Relaxed point defects in Bi6WO12 (R-3)

Each is one defect in a periodic cell, named by the atoms that it adds and removes. Nearby atoms may have rearranged, and its site needn't be the most stable one. Unless it was free, the lattice is the bulk crystal's, which may come from another functional.

Bi in place of one W atom (Bi25O48W3, charge -2, atomic moments summing to 0.9 μB), relaxed in r2SCAN+rVV10:
76
Lattice="-5.1788 -8.9699 0 5.1788 -8.9699 0 0 -5.98 12.4191" pbc="T T T"
Bi 0 0 -0.001
Bi 0.78 -14.176 0.099
Bi -2.313 -11.534 0.102
Bi 1.534 -10.174 0.101
O -1.282 -13.482 0.602
O 1.96 -12.301 0.578
O -0.677 -10.108 0.583
O 3.305 -8.536 1.123
O -3.857 -7.562 1.113
O 0.54 -1.85 1.125
O -1.1 -7.149 2.05
O 1.547 -6.336 2.024
O -0.47 -4.453 2.039
O 0.659 -13.801 2.642
O -1.937 -11.623 2.642
O 1.264 -10.46 2.613
Bi -1.505 -13.745 3.001
Bi 2.283 -12.364 2.993
Bi -0.795 -9.784 2.994
W -0.001 -5.982 3.097
Bi 1.55 -16.138 3.237
Bi -4.399 -11.206 3.244
Bi 2.855 -8.543 3.246
O -0.623 -16.136 3.614
O 3.909 -10.435 3.648
O -3.296 -9.33 3.613
O 0.441 -7.527 4.188
O -1.551 -5.584 4.194
O 1.139 -4.831 4.171
O -1.12 -13.114 5.138
O 1.551 -12.342 5.123
O -0.441 -10.421 5.128
O 1.263 -16.475 5.76
O -4.552 -10.787 5.787
O 3.283 -8.617 5.782
Bi -0.76 -15.761 6.118
Bi 3.656 -10.729 6.128
Bi -2.913 -9.401 6.115
W 0 -11.96 6.208
Bi 2.914 -14.521 6.301
Bi -3.656 -13.192 6.288
Bi 0.76 -8.16 6.298
O -3.282 -15.303 6.634
O 4.552 -13.134 6.63
O -1.262 -7.445 6.656
O 0.441 -13.499 7.287
O -1.55 -11.578 7.293
O 1.12 -10.807 7.278
O -1.139 -19.09 8.246
O 1.55 -18.336 8.222
O -0.44 -16.393 8.229
O 3.297 -14.592 8.805
O -3.909 -13.487 8.769
O 0.624 -7.785 8.802
Bi -2.854 -15.378 9.17
Bi 4.399 -12.715 9.172
Bi -1.549 -7.783 9.18
W 0.001 -17.939 9.319
Bi 0.795 -14.137 9.422
Bi -2.282 -11.557 9.424
Bi 1.506 -10.175 9.415
O -1.264 -13.461 9.803
O 1.937 -12.297 9.774
O -0.659 -10.12 9.775
O 0.471 -19.466 10.378
O -1.547 -17.584 10.392
O 1.1 -16.771 10.366
O -0.542 -22.071 11.292
O 3.861 -16.362 11.304
O -3.305 -15.383 11.294
O 0.678 -13.813 11.833
O -1.962 -11.62 11.837
O 1.283 -10.437 11.814
Bi -1.535 -13.746 12.316
Bi 2.313 -12.387 12.314
Bi -0.779 -9.744 12.316

W in place of one O atom (Bi24O47W5, charge +2), loosely relaxed in r2SCAN+rVV10:
76
Lattice="-5.1788 -8.9699 0 5.1788 -8.9699 0 0 -5.98 12.4191" pbc="T T T"
Bi 0.831 -14.11 0.044
Bi -2.281 -11.458 0.071
O -0.523 -10.148 0.528
O -1.214 -13.317 0.63
O 1.971 -12.278 0.66
O -3.774 -7.946 0.91
O 0.368 -1.592 0.916
O 3.766 -8.434 0.993
O -0.886 -6.957 1.852
O 1.757 -6.263 2.048
O -0.394 -4.317 2.025
O -2.407 -11.201 2.566
Bi -0.569 -9.866 2.841
Bi 2.564 -8.633 2.811
O 0.169 -11.997 2.859
Bi -2.903 -7.455 2.907
Bi -1.616 -13.273 3.05
Bi 2.208 -12.673 3.07
Bi -4.723 -11.151 3.06
W 0.159 -5.891 3.098
O 0.43 -17.905 3.362
O 3.272 -10.778 3.413
O -0.438 -15.272 3.548
O 0.615 -7.439 4.093
O 1.19 -4.603 4.101
O -1.362 -5.662 4.202
W -0.401 -16.721 4.589
O -0.237 -10.353 5.149
O -1.082 -12.989 5.281
O 1.711 -12.415 5.276
O 1.292 -16.72 5.471
O -4.635 -10.726 5.57
O -1.688 -17.428 5.707
Bi 3.605 -10.795 6.142
Bi -2.794 -9.535 6.147
W 0.136 -11.781 6.236
Bi 2.859 -14.534 6.326
Bi -3.798 -13.029 6.288
Bi 0.724 -8.109 6.255
O 4.389 -12.962 6.611
O -1.358 -7.644 6.639
O 1.535 -6.19 6.585
Bi -1.008 -14.86 6.7
O 0.661 -13.501 7.348
O 1.276 -10.745 7.34
O -1.338 -11.487 7.373
O -0.994 -19.125 8.238
O 1.73 -18.448 8.201
O -0.135 -16.446 8.223
O 3.338 -14.571 8.651
O -3.906 -13.36 8.712
O 0.67 -7.847 8.664
Bi -2.967 -15.273 9.091
Bi 4.414 -12.677 9.242
Bi -1.493 -7.761 9.171
W 0.072 -17.919 9.268
Bi -2.234 -11.493 9.438
Bi 0.931 -14.082 9.514
Bi 1.551 -10.085 9.476
O 2.006 -12.23 9.847
O -1.164 -13.432 9.875
O -0.583 -10.074 9.861
O 0.593 -19.556 10.4
O -1.375 -17.572 10.396
O 1.324 -16.889 10.379
O 4.081 -15.978 11.23
O -3.593 -15.397 11.21
O -0.295 -22.267 11.31
O 0.813 -13.749 11.912
O -1.968 -11.586 11.881
O 1.323 -10.385 11.929
Bi -1.389 -13.706 12.165
W -5.088 -14.91 12.329
Bi 2.413 -12.262 12.345
Bi -0.764 -9.727 12.317
Bi 1.625 -16.178 12.408

W in place of one O atom (Bi24O47W5, charge +4), loosely relaxed in r2SCAN+rVV10:
76
Lattice="-5.1788 -8.9699 0 5.1788 -8.9699 0 0 -5.98 12.4191" pbc="T T T"
Bi 1.535 -10.256 0.031
Bi -2.267 -11.569 0.091
O 1.947 -12.351 0.485
O -0.606 -10.148 0.514
O -1.194 -13.387 0.713
O -3.894 -7.844 0.926
O 3.699 -8.626 1.015
O 0.467 -1.521 1.005
O 1.525 -6.007 1.936
O -1.075 -7.092 1.959
O -0.744 -4.345 2.021
O 1.341 -10.536 2.464
O -2.078 -11.522 2.657
Bi -0.717 -9.77 2.841
Bi -3.229 -7.033 2.763
Bi 2.332 -12.53 2.985
Bi 2.921 -8.89 3.006
Bi -1.903 -13.631 3.08
W -0.007 -5.892 3.085
Bi -4.51 -10.73 3.168
O -0.27 -15.84 3.617
O -3.077 -8.96 3.568
O 3.61 -11.026 3.675
O 0.395 -7.381 4.103
O 1.196 -4.643 4.056
O -1.494 -5.455 4.174
W -0.222 -17.018 5.023
O -0.323 -10.426 5.049
O -1.039 -13.117 5.155
O 1.663 -12.419 5.21
O 0.293 -18.859 5.558
O 3.251 -8.469 5.648
O 1.393 -16.498 5.812
W 0.088 -11.835 6.152
Bi 3.433 -10.832 6.193
Bi -2.703 -9.444 6.21
Bi 0.738 -8.091 6.234
Bi -3.849 -13.041 6.294
Bi 2.81 -14.513 6.361
O 1.561 -6.149 6.488
O 4.391 -12.858 6.629
Bi -1.079 -14.892 6.675
O -1.35 -7.679 6.689
O 0.653 -13.573 7.288
O -1.377 -11.608 7.302
O 1.219 -10.775 7.255
O 1.681 -18.458 8.233
O -0.331 -16.541 8.197
O -1.068 -19.229 8.26
O 3.291 -14.592 8.646
O -3.931 -13.402 8.645
O 0.646 -7.81 8.646
Bi -2.978 -15.296 9.148
Bi 4.394 -12.668 9.234
Bi -1.515 -7.786 9.151
W 0.02 -17.965 9.263
Bi -2.242 -11.526 9.417
Bi 0.896 -14.122 9.5
Bi 1.519 -10.117 9.464
O -1.213 -13.498 9.835
O 1.96 -12.269 9.833
O -0.631 -10.076 9.778
O 0.518 -19.674 10.337
O -1.453 -17.698 10.421
O 1.186 -16.941 10.373
O 4.139 -16.048 11.231
O -3.565 -15.355 11.246
O -0.373 -22.31 11.335
O -1.946 -11.612 11.836
O 1.304 -10.423 11.849
O 0.722 -13.748 11.914
Bi -1.457 -13.746 12.142
Bi 2.314 -12.314 12.299
Bi -0.806 -9.763 12.311
W 0.037 -5.98 12.288
Bi 0.779 -20.141 12.378

W in place of one O atom (Bi24O47W5, charge +6), loosely relaxed in r2SCAN+rVV10:
76
Lattice="-5.1788 -8.9699 0 5.1788 -8.9699 0 0 -5.98 12.4191" pbc="T T T"
Bi -2.224 -11.603 0.028
O 1.919 -12.285 0.539
O -0.608 -10.163 0.464
O -1.203 -13.445 0.585
O 3.579 -8.585 1.035
O 0.489 -1.424 1.01
O -4.081 -7.668 1.088
O 1.535 -6.076 1.975
O -0.616 -4.247 2.032
O -1.245 -6.982 2.059
O 1.379 -10.28 2.397
O -1.994 -11.637 2.581
Bi 2.47 -12.308 2.821
Bi -0.807 -9.764 2.774
Bi 1.727 -16.182 3.044
Bi -1.849 -13.722 3.134
Bi -4.379 -11.106 3.132
Bi 2.768 -8.691 3.052
W -0.051 -5.93 3.077
O 3.759 -10.659 3.424
O -3.099 -9.23 3.448
O -0.518 -16.112 4.031
O 0.474 -7.436 4.045
O 1.283 -4.607 4.04
O -1.327 -5.385 4.288
O -0.312 -10.348 4.973
O -1.003 -13.065 5.131
O 1.671 -12.302 5.071
O 0.546 -19.611 5.526
O 3.24 -8.757 5.571
O 1.42 -16.757 5.681
W -0.398 -16.74 5.79
W 0.231 -11.691 6.087
Bi 3.593 -10.958 6.146
Bi -2.683 -9.675 6.138
Bi -3.918 -13.06 6.291
Bi 0.726 -8.073 6.256
Bi 2.815 -14.586 6.379
O 1.634 -6.193 6.479
O 4.365 -13.07 6.728
O -1.358 -7.639 6.71
Bi -1.2 -14.357 6.873
O 1.288 -10.647 7.169
O 0.734 -13.381 7.294
O -1.311 -11.53 7.251
O -0.419 -16.774 7.712
O -1.058 -19.344 8.221
O 1.658 -18.481 8.161
O 3.229 -14.625 8.674
O -3.94 -13.464 8.718
O 0.612 -7.801 8.716
Bi -1.544 -7.804 9.127
W 0.058 -18.111 9.241
Bi -3.027 -15.345 9.257
Bi 4.386 -12.764 9.256
Bi -2.203 -11.539 9.373
Bi 1.553 -10.118 9.45
Bi 0.912 -14.062 9.538
O -0.613 -10.097 9.781
O -1.219 -13.464 9.869
O 1.994 -12.249 9.864
O 1.047 -16.812 10.168
O 0.558 -19.569 10.323
O -1.485 -17.683 10.271
O 4.148 -15.927 11.215
O -3.572 -15.153 11.324
O -0.395 -22.184 11.427
O -1.936 -11.568 11.812
O 1.303 -10.396 11.835
O 0.693 -13.761 11.912
Bi -1.495 -13.692 12.169
Bi -0.773 -9.748 12.238
Bi 2.326 -12.305 12.314
Bi 0.777 -20.212 12.405
Bi 1.517 -16.178 12.391
W 5.157 -14.913 12.383

W in place of one O atom (Bi24O47W5, charge +8), loosely relaxed in r2SCAN+rVV10:
76
Lattice="-5.1788 -8.9699 0 5.1788 -8.9699 0 0 -5.98 12.4191" pbc="T T T"
Bi 1.442 -10.046 0.004
O 2.055 -12.081 0.549
O -0.657 -10.084 0.488
O 0.492 -1.456 1.03
O -0.915 -14.323 1.057
O 3.758 -8.625 1.15
O -3.887 -7.355 1.289
W -0.464 -16.033 1.447
O 1.552 -6.137 1.965
O -1.125 -7.02 2.105
O -0.529 -4.28 2.136
O -2.015 -11.628 2.484
O 1.291 -10.405 2.648
Bi -0.875 -9.818 2.935
Bi 2.323 -12.307 2.995
W 0.031 -5.909 3.024
O -0.575 -15.988 3.244
Bi -1.96 -13.611 3.277
Bi -4.466 -11.148 3.324
Bi 2.585 -8.725 3.421
Bi 2.03 -15.983 3.579
O 3.706 -10.801 3.624
O -3.029 -9.128 3.656
O 0.723 -7.37 4.146
O 1.183 -4.496 4.106
O -1.366 -5.641 4.359
O -0.542 -10.56 5.027
O 1.472 -12.438 5.096
O -1.278 -13.212 5.28
O 3.235 -8.637 5.53
O -4.587 -10.708 5.576
O 1.345 -16.367 5.667
Bi -0.738 -15.665 6.121
Bi -2.871 -9.389 6.071
W -0.012 -11.95 6.155
Bi 3.636 -10.757 6.19
Bi 0.788 -8.051 6.318
Bi -3.607 -13.041 6.412
Bi 2.907 -14.4 6.469
O -3.173 -15.223 6.721
O -1.269 -7.411 6.703
O 4.503 -12.92 6.926
O 0.349 -13.621 7.245
O -1.634 -11.582 7.253
O 1.02 -10.86 7.258
O 1.501 -18.13 8.129
O -0.614 -16.395 8.188
O -1.078 -19.195 8.265
O 0.649 -7.766 8.719
O 3.253 -14.583 8.82
O -3.874 -13.388 8.797
Bi -2.846 -15.328 9.012
Bi -1.555 -7.791 8.957
W 0.001 -17.886 9.242
Bi 4.444 -12.688 9.167
Bi 0.745 -14.129 9.324
Bi -2.184 -11.507 9.332
Bi 1.509 -10.099 9.32
O 1.784 -12.261 9.81
O -1.283 -13.433 9.923
O -0.598 -10.06 9.886
O 0.563 -19.497 10.224
O -1.555 -17.66 10.398
O 1.046 -16.799 10.393
O 4.018 -16.237 11.216
O -3.512 -15.526 11.293
O -0.25 -22.442 11.7
O 1.411 -10.316 11.902
O 0.568 -13.711 12.002
O -1.866 -11.515 11.967
Bi 2.126 -12.299 12.054
W 0.043 -6.319 12.089
Bi 1.193 -19.845 12.207
Bi -1.52 -13.668 12.23
Bi -0.68 -9.72 12.295
Bi -2.333 -17.343 12.387

W in place of one O atom (Bi24O47W5, charge -2), loosely relaxed in r2SCAN+rVV10:
76
Lattice="-5.1788 -8.9699 0 5.1788 -8.9699 0 0 -5.98 12.4191" pbc="T T T"
Bi 0.783 -14.125 0.074
Bi -2.358 -11.452 0.079
Bi 1.467 -10.211 0.169
O 1.98 -12.342 0.417
O -0.709 -10.033 0.426
O -1.214 -13.288 0.479
O 3.484 -8.6 1.019
O -3.853 -7.846 0.958
O 0.382 -1.565 0.974
O 1.496 -5.833 1.885
W -0.358 -16.416 2.032
O -1.024 -6.885 2.053
O -0.569 -4.099 2.063
O 0.666 -14.44 2.423
O -2.203 -11.401 2.382
O 1.005 -10.858 2.436
Bi -1.588 -13.997 2.833
Bi 2.305 -12.512 3.026
Bi -0.837 -9.865 2.966
W 0 -5.752 3.095
Bi -4.411 -11.162 3.197
Bi 2.882 -8.633 3.484
Bi 1.785 -16.308 3.672
O 3.633 -10.898 3.827
O -3.009 -9.449 3.938
O 1.212 -4.394 4.062
O 0.592 -7.054 4.262
O -1.4 -5.223 4.254
O -0.544 -10.598 5.063
O 1.467 -12.501 5.15
O -1.216 -13.256 5.316
O 3.394 -8.676 5.706
O -4.536 -10.833 5.778
O 1.245 -16.571 5.862
Bi 3.656 -10.857 6.143
Bi -0.773 -15.73 6.173
W -0.052 -12.055 6.193
Bi -2.837 -9.514 6.245
Bi -3.574 -13.135 6.25
Bi 0.791 -8.08 6.311
Bi 2.936 -14.496 6.36
O -1.224 -7.425 6.592
O -3.167 -15.294 6.657
O 4.556 -13.111 6.761
O -1.636 -11.65 7.334
O 1.009 -10.835 7.262
O 0.444 -13.58 7.352
O -1.151 -19.039 8.236
O 1.544 -18.337 8.312
O -0.428 -16.326 8.253
O 3.261 -14.578 8.74
O 0.631 -7.766 8.654
O -3.892 -13.453 8.804
Bi -2.876 -15.359 9.234
Bi 4.433 -12.739 9.186
Bi -1.53 -7.753 9.231
W -0.042 -17.924 9.34
Bi 1.488 -10.179 9.369
Bi 0.798 -14.149 9.456
Bi -2.294 -11.536 9.46
O -0.68 -10.065 9.718
O 1.912 -12.288 9.759
O -1.257 -13.448 9.894
O -1.601 -17.49 10.337
O 0.34 -19.494 10.358
O 1.086 -16.797 10.426
O -0.466 -22.429 11.267
O 3.994 -16.18 11.271
O -3.552 -15.363 11.27
O 1.256 -10.403 11.76
O -1.861 -11.556 11.879
O 0.71 -13.715 11.975
Bi -1.464 -13.667 12.328
Bi 2.315 -12.262 12.286
Bi -0.792 -9.653 12.299
W 0.009 -5.98 12.377

W in place of one O atom (Bi24O47W5, charge -4), loosely relaxed in r2SCAN+rVV10:
76
Lattice="-5.1788 -8.9699 0 5.1788 -8.9699 0 0 -5.98 12.4191" pbc="T T T"
Bi 0.814 -14.108 0.072
Bi -2.29 -11.501 0.122
Bi 1.524 -10.17 0.183
O -1.2 -13.344 0.274
O -0.661 -10.039 0.449
O 1.982 -12.293 0.561
O 3.482 -8.753 0.852
O -3.739 -7.972 0.931
O 0.474 -1.764 0.93
W -0.376 -16.47 1.741
O 1.301 -5.933 1.91
O -1.212 -6.877 2.006
O -0.709 -4.124 2.112
O -2.021 -11.557 2.429
O 0.503 -14.526 2.472
O 1.163 -10.565 2.501
Bi -0.856 -9.842 2.947
Bi -1.685 -14.248 3.039
Bi 2.278 -12.407 3.055
W -0.176 -5.797 3.076
Bi -4.435 -11.266 3.198
Bi 1.703 -16.363 3.49
Bi 2.987 -8.434 3.517
O 3.719 -10.961 3.839
O -3.093 -9.522 3.845
O 1.053 -4.489 4.13
O 0.311 -7.154 4.215
O -1.634 -5.301 4.256
O -0.51 -10.386 5.097
O 1.486 -12.323 5.221
O -1.192 -13.079 5.424
O 1.189 -16.39 5.691
O -1.652 -17.606 5.788
O -4.549 -10.831 5.763
Bi -0.879 -15.554 6.08
Bi 3.644 -10.793 6.186
Bi -2.886 -9.449 6.201
Bi 0.745 -8.112 6.226
Bi -3.682 -13.101 6.277
W -0.039 -11.896 6.251
Bi 2.867 -14.481 6.381
O -3.295 -15.261 6.586
O -1.267 -7.4 6.62
O 4.515 -13.103 6.762
O -1.638 -11.362 7.303
O 1.056 -10.583 7.283
O 0.462 -13.272 7.484
O -0.224 -16.564 8.176
O -1.12 -19.209 8.346
O 1.631 -18.495 8.314
O 0.658 -7.785 8.636
O 3.276 -14.598 8.827
O -3.878 -13.474 8.776
Bi -2.845 -15.355 9.151
Bi -1.5 -7.777 9.186
W 0.019 -17.951 9.346
Bi 4.455 -12.728 9.305
Bi -2.319 -11.477 9.428
Bi 1.53 -10.123 9.403
Bi 0.843 -14.08 9.525
O 1.954 -12.246 9.762
O -0.645 -10.071 9.797
O -1.263 -13.497 9.851
O 0.504 -19.648 10.335
O -1.513 -17.519 10.344
O 1.177 -16.947 10.46
O -3.478 -15.376 11.19
O -1.093 -7.331 11.232
O -0.379 -22.373 11.403
O -1.91 -11.58 11.841
O 0.716 -13.708 11.896
O 1.268 -10.369 11.86
Bi -1.499 -13.704 12.233
Bi -0.788 -9.663 12.284
Bi 2.371 -12.236 12.402
W 0.079 -6.12 12.388

W in place of one O atom (Bi24O47W5, charge +3, atomic moments summing to 0.8 μB), loosely relaxed in r2SCAN+rVV10:
76
Lattice="-5.1788 -8.9699 0 5.1788 -8.9699 0 0 -5.98 12.4191" pbc="T T T"
Bi 0.834 -14.107 0.037
Bi -2.284 -11.452 0.062
O -0.533 -10.137 0.535
O -1.21 -13.304 0.629
O 1.971 -12.277 0.66
O -3.77 -7.956 0.913
O 0.369 -1.587 0.917
O 3.76 -8.433 1.001
O -0.896 -6.97 1.854
O -0.382 -4.325 2.014
O 1.751 -6.271 2.051
O -2.418 -11.201 2.585
Bi -0.589 -9.853 2.841
Bi 2.524 -8.648 2.802
O 0.164 -11.972 2.862
Bi -2.897 -7.434 2.901
Bi -1.615 -13.251 3.043
Bi 2.19 -12.673 3.069
Bi -4.732 -11.186 3.051
W 0.163 -5.887 3.092
O 0.467 -17.919 3.344
O 3.254 -10.782 3.395
O -0.569 -15.331 3.628
O 0.625 -7.438 4.098
O 1.186 -4.595 4.092
O -1.364 -5.676 4.196
W -0.403 -16.824 4.568
O -0.242 -10.345 5.148
O -1.084 -13.018 5.292
O 1.692 -12.417 5.276
O 1.268 -16.703 5.484
O 0.532 -19.669 5.562
O -1.688 -17.443 5.721
W 0.13 -11.77 6.232
Bi 3.601 -10.827 6.162
Bi -2.796 -9.523 6.151
Bi 2.881 -14.544 6.326
Bi -3.788 -13.026 6.278
Bi 0.749 -8.082 6.257
O 4.408 -12.974 6.596
O -1.334 -7.62 6.632
O 1.674 -6.181 6.552
Bi -0.96 -14.886 6.688
O -1.368 -11.477 7.349
O 1.265 -10.756 7.345
O 0.628 -13.499 7.364
O -0.993 -19.121 8.236
O 1.717 -18.413 8.196
O -0.164 -16.42 8.251
O 3.346 -14.565 8.646
O -3.888 -13.395 8.708
O 0.674 -7.803 8.667
Bi -2.967 -15.302 9.147
Bi -1.486 -7.749 9.177
W 0.069 -17.92 9.271
Bi 4.442 -12.69 9.253
Bi -2.22 -11.497 9.433
Bi 0.957 -14.073 9.526
Bi 1.556 -10.098 9.483
O -1.146 -13.424 9.847
O -0.582 -10.069 9.849
O 2.035 -12.223 9.851
O 0.581 -19.544 10.398
O -1.384 -17.562 10.393
O 1.324 -16.886 10.379
O 4.073 -15.97 11.24
O -3.598 -15.378 11.2
O -0.3 -22.259 11.325
O 0.815 -13.741 11.912
O -1.965 -11.582 11.869
O 1.327 -10.382 11.915
Bi -1.382 -13.698 12.156
Bi 2.413 -12.257 12.342
Bi -0.763 -9.73 12.302
Bi 1.619 -16.187 12.399
W -5.106 -14.906 12.35

W in place of one O atom (Bi24O47W5, charge +5, atomic moments summing to 0.9 μB), loosely relaxed in r2SCAN+rVV10:
76
Lattice="-5.1788 -8.9699 0 5.1788 -8.9699 0 0 -5.98 12.4191" pbc="T T T"
Bi -2.231 -11.598 0.045
O 1.927 -12.304 0.524
O -0.612 -10.154 0.456
O -1.201 -13.435 0.598
O 3.58 -8.601 1.03
O -4.037 -7.745 1.046
O 0.468 -1.459 0.996
O -1.128 -6.944 1.992
O 1.597 -6.01 1.992
O -0.591 -4.198 2.036
O 1.355 -10.361 2.4
O -1.993 -11.639 2.58
Bi -0.802 -9.761 2.77
Bi 2.45 -12.311 2.863
Bi 1.612 -16.236 3.044
Bi -1.838 -13.721 3.106
Bi -4.391 -11.084 3.141
Bi 2.812 -8.672 3.059
W -0.048 -5.905 3.063
O 3.737 -10.665 3.449
O -3.051 -9.241 3.455
O -0.438 -16.555 3.78
O 1.314 -4.554 4.045
O 0.471 -7.384 4.065
O -1.328 -5.345 4.257
O -0.317 -10.343 4.971
O -0.968 -13.062 5.127
O 1.696 -12.261 5.099
O 0.54 -19.57 5.53
O 3.148 -8.673 5.601
O 1.419 -16.653 5.658
W -0.413 -16.762 5.784
W 0.213 -11.682 6.1
Bi -2.706 -9.607 6.142
Bi 3.603 -10.915 6.191
Bi -3.908 -13.01 6.29
Bi 0.716 -8.048 6.254
Bi 2.812 -14.55 6.371
O 1.589 -6.152 6.509
O 4.363 -13.016 6.72
O -1.369 -7.599 6.706
Bi -1.201 -14.374 6.823
O -1.337 -11.481 7.225
O 1.265 -10.636 7.191
O 0.714 -13.367 7.31
O -0.371 -16.925 7.784
O 1.714 -18.53 8.192
O -1.059 -19.43 8.285
O 3.202 -14.617 8.648
O -3.934 -13.432 8.722
O 0.604 -7.792 8.71
Bi -1.553 -7.784 9.133
W 0.059 -18.09 9.246
Bi -3.046 -15.32 9.23
Bi 4.389 -12.743 9.268
Bi -2.227 -11.52 9.368
Bi 0.906 -14.062 9.543
Bi 1.535 -10.106 9.46
O -0.619 -10.087 9.782
O -1.222 -13.483 9.879
O 1.966 -12.24 9.857
O 1.09 -16.861 10.211
O 0.584 -19.639 10.32
O -1.46 -17.711 10.31
O 4.113 -15.948 11.218
O -3.595 -15.19 11.289
O -0.41 -22.206 11.444
O -1.946 -11.568 11.822
O 1.299 -10.394 11.84
O 0.689 -13.744 11.921
Bi -1.509 -13.695 12.17
Bi -0.786 -9.732 12.244
Bi 2.33 -12.298 12.321
Bi 0.793 -20.197 12.396
Bi 1.525 -16.195 12.411
W 5.158 -14.924 12.369

W in place of one O atom (Bi24O47W5, charge +7, atomic moments summing to 0.8 μB), loosely relaxed in r2SCAN+rVV10:
76
Lattice="-5.1788 -8.9699 0 5.1788 -8.9699 0 0 -5.98 12.4191" pbc="T T T"
Bi 0.8 -14.189 0.02
O 1.869 -12.311 0.507
O -0.628 -10.143 0.455
O -1.213 -13.436 0.623
O 0.609 -1.587 0.965
O 3.681 -8.715 1.074
O -4 -7.822 1.08
O -1.153 -6.882 2.024
O 1.572 -5.942 1.967
O -0.584 -4.108 2.107
O 1.367 -10.36 2.37
O -2.109 -11.639 2.515
Bi -0.827 -9.787 2.777
Bi 2.439 -12.315 2.851
Bi -1.908 -13.72 3.026
Bi -4.416 -11.094 3.029
Bi 1.678 -16.208 3.064
Bi 2.778 -8.716 3.063
W -0.055 -5.873 3.118
O 3.7 -10.678 3.526
O -2.987 -9.205 3.507
O -0.369 -16.783 3.863
O 1.278 -4.52 4.031
O 0.495 -7.339 4.085
O -1.365 -5.363 4.302
O -0.391 -10.359 5.001
O 1.585 -12.305 5.089
O -1.162 -13.025 5.227
O 1.439 -16.442 5.616
O 3.118 -8.656 5.609
O 0.325 -19.009 5.699
W -0.207 -17.277 5.713
W 0.105 -11.775 6.112
Bi 3.333 -10.981 6.226
Bi -2.46 -9.54 6.207
Bi -3.878 -12.96 6.301
Bi 0.816 -8.002 6.29
O -3.433 -15.03 6.394
Bi 2.82 -14.584 6.404
Bi -1.128 -14.698 6.649
O 4.37 -12.977 6.716
O -1.346 -7.652 6.689
O 1.247 -10.684 7.179
O 0.56 -13.361 7.302
O -1.382 -11.329 7.28
O -0.324 -16.949 7.613
O 1.718 -18.539 8.212
O -1.085 -19.434 8.257
O -3.898 -13.41 8.629
O 3.247 -14.616 8.67
O 0.646 -7.703 8.651
W 0.071 -18.139 9.238
Bi 4.393 -12.759 9.237
Bi -1.496 -7.774 9.21
Bi -2.951 -15.274 9.255
Bi -2.236 -11.48 9.421
Bi 0.854 -14.051 9.547
Bi 1.544 -10.108 9.451
O 1.971 -12.244 9.826
O -0.616 -10.042 9.811
O -1.249 -13.458 9.891
O -1.479 -17.627 10.181
O 1.043 -16.844 10.161
O 0.523 -19.602 10.358
O 4.211 -16.06 11.26
O -3.505 -15.211 11.308
O -0.368 -22.319 11.417
O -1.965 -11.547 11.849
O 1.305 -10.417 11.823
O 0.693 -13.742 11.903
Bi -1.512 -13.673 12.204
Bi 2.317 -12.295 12.3
Bi -0.756 -9.714 12.268
Bi -2.244 -17.547 12.402
Bi 1.492 -16.194 12.401
W -5.153 -14.921 12.38

W in place of one O atom (Bi24O47W5, charge -1, atomic moments summing to 0.8 μB), loosely relaxed in r2SCAN+rVV10:
76
Lattice="-5.1788 -8.9699 0 5.1788 -8.9699 0 0 -5.98 12.4191" pbc="T T T"
Bi 0.792 -14.113 0.036
Bi -2.36 -11.47 0.08
Bi 1.464 -10.208 0.165
O 1.976 -12.342 0.404
O -0.715 -10.05 0.437
O -1.227 -13.34 0.528
O 3.516 -8.614 1.041
O -3.814 -7.863 0.989
O 0.41 -1.537 1.003
O 1.508 -5.817 1.877
W -0.329 -16.414 2.062
O -1.006 -6.896 2.06
O -0.564 -4.093 2.074
O 0.508 -14.529 2.392
O -2.196 -11.442 2.4
O 1.001 -10.893 2.428
Bi -1.661 -13.881 2.928
Bi 2.323 -12.503 3.038
Bi -0.824 -9.882 2.961
W 0.014 -5.755 3.09
Bi -4.433 -11.162 3.205
Bi 2.831 -8.597 3.454
Bi 1.853 -16.334 3.658
O 3.606 -10.879 3.778
O -2.987 -9.459 3.923
O 1.241 -4.389 4.056
O 0.648 -7.043 4.257
O -1.377 -5.236 4.262
O 1.472 -12.511 5.148
O -0.538 -10.616 5.06
O -1.217 -13.265 5.274
O 3.353 -8.66 5.681
O 1.246 -16.575 5.82
O -4.55 -10.81 5.763
Bi 3.649 -10.829 6.138
Bi -0.768 -15.733 6.176
W -0.045 -12.059 6.192
Bi -2.843 -9.51 6.246
Bi -3.579 -13.129 6.272
Bi 0.794 -8.065 6.324
Bi 2.94 -14.484 6.372
O -1.229 -7.421 6.586
O -3.162 -15.281 6.671
O 4.552 -13.091 6.767
O 0.424 -13.614 7.331
O -1.631 -11.674 7.326
O 1.013 -10.87 7.263
O -1.155 -19.028 8.219
O -0.445 -16.313 8.243
O 1.534 -18.319 8.306
O 3.267 -14.572 8.745
O 0.631 -7.762 8.659
O -3.892 -13.444 8.801
Bi -2.878 -15.354 9.241
Bi 4.435 -12.736 9.184
Bi -1.52 -7.742 9.245
W -0.047 -17.916 9.333
Bi 0.792 -14.158 9.443
Bi 1.486 -10.179 9.37
Bi -2.281 -11.54 9.456
O -0.678 -10.062 9.717
O 1.903 -12.29 9.784
O -1.257 -13.449 9.895
O -1.608 -17.498 10.335
O 0.33 -19.484 10.35
O 1.068 -16.781 10.422
O -0.438 -22.405 11.283
O 4.02 -16.167 11.283
O -3.536 -15.358 11.285
O 1.254 -10.419 11.75
O -1.853 -11.555 11.881
O 0.706 -13.738 11.977
Bi -1.475 -13.676 12.323
Bi 2.285 -12.271 12.258
Bi -0.795 -9.656 12.301
W -5.149 -14.929 12.385
